Relaxed structures from a DFT study of these cases:
- tetrakis(ethylmethylamido)hafnium adsorbed on bare amorphous HfO2
- the reaction Hf(NEtMe)4 → Hf(NEtMe)3* + NEtMe* (Hf(NEtMe)4 = tetrakis(ethylmethylamido)hafnium) on bare amorphous HfO2

They can include metastable forms and reference structures, such as a clean host or a free molecule. Learned potentials proposed many of the starting structures, and made any amorphous part.

A slab (C12H38Hf29N4O59), relaxed in r2SCAN+rVV10 with the first 49 atoms held:
142
Lattice="11.0452 0 0 -0.3012 10.8186 0 0 0 35" pbc="T T F"
H 3.936 6.808 6
O 4.146 7.474 6.655
H 0.503 1.544 7.021
H 2.618 3.776 7.006
O 1.034 0.885 7.479
O 1.971 3.436 7.627
H 6.892 8.544 7.691
O 1.544 9.102 7.87
O 9.528 8.735 8.066
Hf 3.057 7.979 8.209
H 4.377 10.627 8.22
O 2.018 6.307 8.3
O 4.565 9.685 8.312
O 6.901 8.256 8.61
Hf -0.088 9.996 8.558
O 10.165 4.413 8.75
Hf 2.333 1.742 8.914
O 4.261 1.958 8.916
Hf 1.026 4.792 8.981
H 6.879 6.044 8.958
O 9.872 0.572 9.287
O 6.962 5.309 9.578
O 7.57 2.533 9.751
Hf 8.725 8.243 9.782
O 1.72 0.124 9.932
Hf 5.617 9.168 10.042
O 1.548 3.061 10.13
Hf 8.717 4.309 10.109
O 3.958 7.954 10.117
Hf 5.618 2.347 10.356
O 9.403 6.454 10.39
O 10.53 9.066 10.431
O 5.564 0.263 10.567
Hf 8.797 1.012 10.78
O 7.66 9.826 10.836
O 0.983 5.385 10.872
O 5.046 4.194 10.951
O 6.887 7.56 10.973
O 9.74 2.813 11.216
Hf 6.206 5.764 11.69
O 1.466 8.172 11.661
Hf 0.732 10.249 11.7
Hf -0.152 6.857 11.828
Hf 0.517 3.438 11.92
O 7.726 4.499 11.956
O 4.279 2.08 12.061
O 6.846 1.814 12.203
Hf 3.387 7.977 12.179
O 5.192 9.052 12.168
O 9.908 0.185 12.3
O 4.158 6.153 12.325
O 0.968 1.475 12.37
O 10.318 5.055 12.617
O 2.806 10.204 12.554
Hf 5.144 0.331 12.661
Hf 3.932 4.012 12.696
Hf 7.37 8.722 12.747
O 9.401 8.073 12.836
O 1.976 4.144 13.185
O 6.753 6.897 13.399
Hf 7.383 3.105 13.642
O 6.648 10.437 13.595
O 5.747 4.442 13.653
O 0.436 9.866 13.713
Hf 10.703 1.042 14.025
O 0.47 6.852 13.984
O -0.084 3.087 14.253
O 3.022 8.129 14.266
O 3.828 2.975 14.375
O 8.69 1.652 14.45
O 4.415 0.28 14.566
Hf 10.418 5.088 14.605
O 8.412 4.65 14.692
Hf 2.284 10.127 14.682
Hf 10.187 8.532 14.775
O 7.92 8.64 14.938
O 1.536 1.155 15.068
O 6.159 2.357 15.121
Hf 2.034 3.164 15.17
Hf 7.556 6.45 15.161
Hf 7.594 10.761 15.296
O 3.505 5.38 15.42
O 9.644 10.435 15.405
Hf 2.084 6.733 15.45
O 9.554 6.743 15.669
Hf 5.035 4.084 15.793
O 0.978 4.936 15.847
O 0.982 8.663 15.918
O 6.239 5.661 16.289
Hf 4.849 1.136 16.368
O 6.508 0.055 16.676
O 3.424 2.755 16.666
O 2.993 10.466 16.718
H 7.722 2.706 16.841
H 4.486 7.926 16.921
N 5.792 2.895 17.619
N 2.573 7.262 17.591
H 4.495 6.341 17.677
C 4.044 7.332 17.727
H 10.659 1.175 17.828
C 7.253 2.813 17.823
Hf 1.795 9.341 17.849
H 8.982 10.102 17.831
H -0.003 6.361 17.878
H 9.694 8.494 17.917
H 7.617 4.938 18.089
H 2.287 5.278 18.282
H 1.272 1.08 18.445
H 7.483 1.891 18.383
C 9.677 9.474 18.413
N -0.044 10.053 18.37
H 8.992 3.891 18.485
C 7.905 3.991 18.545
C 0.259 0.673 18.569
C 2.055 6.305 18.593
H 4.318 7.784 18.685
H 4.607 10.019 18.739
H 4.068 3.049 18.821
C 0.562 6.475 18.806
C 5.145 3.182 18.906
H 5.333 4.209 19.248
H 0.334 7.459 19.238
H 0.186 5.735 19.515
H 2.58 6.484 19.542
H 10.965 0.972 19.57
H 7.639 4.025 19.603
N 2.729 9.806 19.639
H 5.522 2.515 19.696
C 4.132 10.2 19.71
H 8.096 8.879 19.767
C 9.1 9.308 19.818
H 4.492 0.47 19.893
H 9.026 10.269 20.33
H 9.725 8.648 20.424
H 4.92 8.415 20.676
H 6.01 9.81 20.7
C 4.966 9.502 20.783
H 0.973 9.935 20.771
C 2.05 10.049 20.9
H 2.547 0.251 21.267
H 2.365 9.358 21.693
H 4.624 9.755 21.788

A slab (C12H38Hf29N4O59), relaxed in r2SCAN+rVV10 with the first 49 atoms held:
142
Lattice="11.0452 0 0 -0.3012 10.8186 0 0 0 35" pbc="T T F"
H 3.936 6.808 6
O 4.146 7.474 6.655
H 0.503 1.544 7.021
H 2.618 3.776 7.006
O 1.034 0.885 7.479
O 1.971 3.436 7.627
H 6.892 8.544 7.691
O 1.544 9.102 7.87
O 9.528 8.735 8.066
Hf 3.057 7.979 8.209
H 4.377 10.627 8.22
O 2.018 6.307 8.3
O 4.565 9.685 8.312
O 6.901 8.256 8.61
Hf -0.088 9.996 8.558
O 10.165 4.413 8.75
Hf 2.333 1.742 8.914
O 4.261 1.958 8.916
Hf 1.026 4.792 8.981
H 6.879 6.044 8.958
O 9.872 0.572 9.287
O 6.962 5.309 9.578
O 7.57 2.533 9.751
Hf 8.725 8.243 9.782
O 1.72 0.124 9.932
Hf 5.617 9.168 10.042
O 1.548 3.061 10.13
Hf 8.717 4.309 10.109
O 3.958 7.954 10.117
Hf 5.618 2.347 10.356
O 9.403 6.454 10.39
O 10.53 9.066 10.431
O 5.564 0.263 10.567
Hf 8.797 1.012 10.78
O 7.66 9.826 10.836
O 0.983 5.385 10.872
O 5.046 4.194 10.951
O 6.887 7.56 10.973
O 9.74 2.813 11.216
Hf 6.206 5.764 11.69
O 1.466 8.172 11.661
Hf 0.732 10.249 11.7
Hf -0.152 6.857 11.828
Hf 0.517 3.438 11.92
O 7.726 4.499 11.956
O 4.279 2.08 12.061
O 6.846 1.814 12.203
Hf 3.387 7.977 12.179
O 5.192 9.052 12.168
O 9.936 0.185 12.281
O 0.977 1.492 12.346
O 4.158 6.131 12.337
O 2.82 10.196 12.533
Hf 5.161 0.303 12.639
O 10.332 5.063 12.618
Hf 3.984 3.959 12.749
O 9.398 8.08 12.822
Hf 7.381 8.709 12.753
O 2.015 4.129 13.183
O 6.744 6.884 13.42
Hf 7.44 3.098 13.645
O 6.683 10.442 13.576
O 5.748 4.402 13.659
O 0.45 9.893 13.711
Hf 10.737 1.037 14.005
O 0.464 6.901 13.986
O -0.062 3.126 14.21
O 3.026 8.131 14.271
O 8.753 1.664 14.398
O 4.467 0.266 14.519
O 3.771 2.925 14.577
Hf 10.412 5.168 14.604
O 8.418 4.685 14.659
Hf 2.297 10.156 14.723
Hf 10.225 8.548 14.78
O 7.929 8.653 14.938
O 1.576 1.22 14.989
Hf 1.892 3.257 15.071
O 6.29 2.4 15.194
Hf 7.569 6.471 15.19
Hf 7.652 10.78 15.269
O 9.671 10.447 15.39
O 3.498 5.338 15.454
Hf 2.141 6.815 15.535
O 9.546 6.759 15.645
Hf 5.097 4.115 15.785
O 0.963 4.998 15.839
O 0.963 8.743 15.946
Hf 4.932 1.02 16.325
O 6.354 5.581 16.375
H 4.51 8.349 16.588
O 3.018 10.523 16.634
O 6.624 0.076 16.695
H 1.021 2.441 17.052
O 4.522 2.794 17.149
H 4.815 6.779 17.344
C 4.256 7.71 17.44
H 9.816 8.516 17.418
H 9.902 1.417 17.532
N 2.799 7.477 17.497
H 2.45 1.753 17.882
N 0.744 0.585 18.021
C 1.37 1.865 17.983
H 2.87 5.415 18.033
Hf 1.576 9.594 18.003
H 9.564 10.566 18.127
C 10.365 0.706 18.247
H 9.851 6.999 18.322
H 4.609 8.218 18.34
C 9.918 8.095 18.422
H 4.667 10.242 18.433
C 2.522 6.374 18.455
H 1.437 6.303 18.571
H 1.726 3.702 19.046
H 9.029 8.43 18.976
N 0.11 8.524 19.027
C 1.078 2.828 19.134
H 0.044 3.176 19.13
H 10.12 1.076 19.252
H 4.641 0.873 19.41
C 4.271 10.584 19.393
N 2.884 10.18 19.494
H 4.251 6.348 19.774
C 3.178 6.538 19.822
H 1.276 2.343 20.091
H 3.03 7.547 20.209
H 6.231 10.345 20.274
C 0.184 8.076 20.411
H 2.745 5.823 20.525
H 0.079 6.977 20.457
H 5.164 8.947 20.499
C 5.202 10.038 20.475
H 1.198 10.646 20.666
C 2.289 10.667 20.728
H 1.18 8.299 20.797
H 2.886 0.891 20.922
H 9.178 8.389 21.111
C 10.195 8.705 21.346
H 10.232 9.795 21.283
H 4.929 10.408 21.464
H 2.58 10.078 21.61
H 10.397 8.414 22.379

A slab (H6Hf28O59), relaxed in r2SCAN+rVV10 with the first 49 atoms held:
93
Lattice="11.0452 0 0 -0.3012 10.8186 0 0 0 35" pbc="T T F"
H 3.936 6.808 6
O 4.146 7.474 6.655
H 0.503 1.544 7.021
H 2.618 3.776 7.006
O 1.034 0.885 7.479
O 1.971 3.436 7.627
H 6.892 8.544 7.691
O 1.544 9.102 7.87
O 9.528 8.735 8.066
Hf 3.057 7.979 8.209
H 4.377 10.627 8.22
O 2.018 6.307 8.3
O 4.565 9.685 8.312
O 6.901 8.256 8.61
Hf -0.088 9.996 8.558
O 10.165 4.413 8.75
Hf 2.333 1.742 8.914
O 4.261 1.958 8.916
Hf 1.026 4.792 8.981
H 6.879 6.044 8.958
O 9.872 0.572 9.287
O 6.962 5.309 9.578
O 7.57 2.533 9.751
Hf 8.725 8.243 9.782
O 1.72 0.124 9.932
Hf 5.617 9.168 10.042
O 1.548 3.061 10.13
Hf 8.717 4.309 10.109
O 3.958 7.954 10.117
Hf 5.618 2.347 10.356
O 9.403 6.454 10.39
O 10.53 9.066 10.431
O 5.564 0.263 10.567
Hf 8.797 1.012 10.78
O 7.66 9.826 10.836
O 0.983 5.385 10.872
O 5.046 4.194 10.951
O 6.887 7.56 10.973
O 9.74 2.813 11.216
Hf 6.206 5.764 11.69
O 1.466 8.172 11.661
Hf 0.732 10.249 11.7
Hf -0.152 6.857 11.828
Hf 0.517 3.438 11.92
O 7.726 4.499 11.956
O 4.279 2.08 12.061
O 6.846 1.814 12.203
Hf 3.387 7.977 12.179
O 5.192 9.052 12.168
O 9.957 0.181 12.288
O 4.141 6.128 12.336
O 0.999 1.498 12.382
O 2.831 10.188 12.493
Hf 5.107 0.281 12.631
O 10.293 5.05 12.594
Hf 3.981 3.959 12.727
Hf 7.379 8.724 12.752
O 9.424 8.085 12.855
O 2.004 4.173 13.183
O 6.751 6.898 13.414
O 5.725 4.438 13.637
O 6.658 10.439 13.585
Hf 7.404 3.091 13.654
O 0.484 9.911 13.781
O 0.494 6.81 13.896
Hf 10.749 1.033 14.031
O -0.078 3.123 14.179
O 3.053 8.137 14.265
O 8.75 1.656 14.407
O 4.435 0.322 14.509
O 3.766 2.968 14.556
Hf 10.316 5.109 14.578
O 8.346 4.689 14.701
Hf 10.235 8.568 14.809
O 7.921 8.666 14.944
Hf 2.338 10.185 14.907
O 1.54 1.278 15.124
Hf 1.895 3.321 15.05
O 6.27 2.475 15.201
Hf 7.535 6.522 15.204
Hf 1.964 6.803 15.29
Hf 7.639 10.777 15.276
O 9.675 10.443 15.45
O 3.352 5.308 15.562
O 9.547 6.766 15.613
Hf 5.044 4.178 15.798
O 0.852 4.964 15.827
O 0.989 8.444 15.934
Hf 4.919 1.068 16.336
O 6.236 5.718 16.355
O 6.634 0.133 16.696
O 3.105 10.615 16.668
O 4.482 2.853 17.142
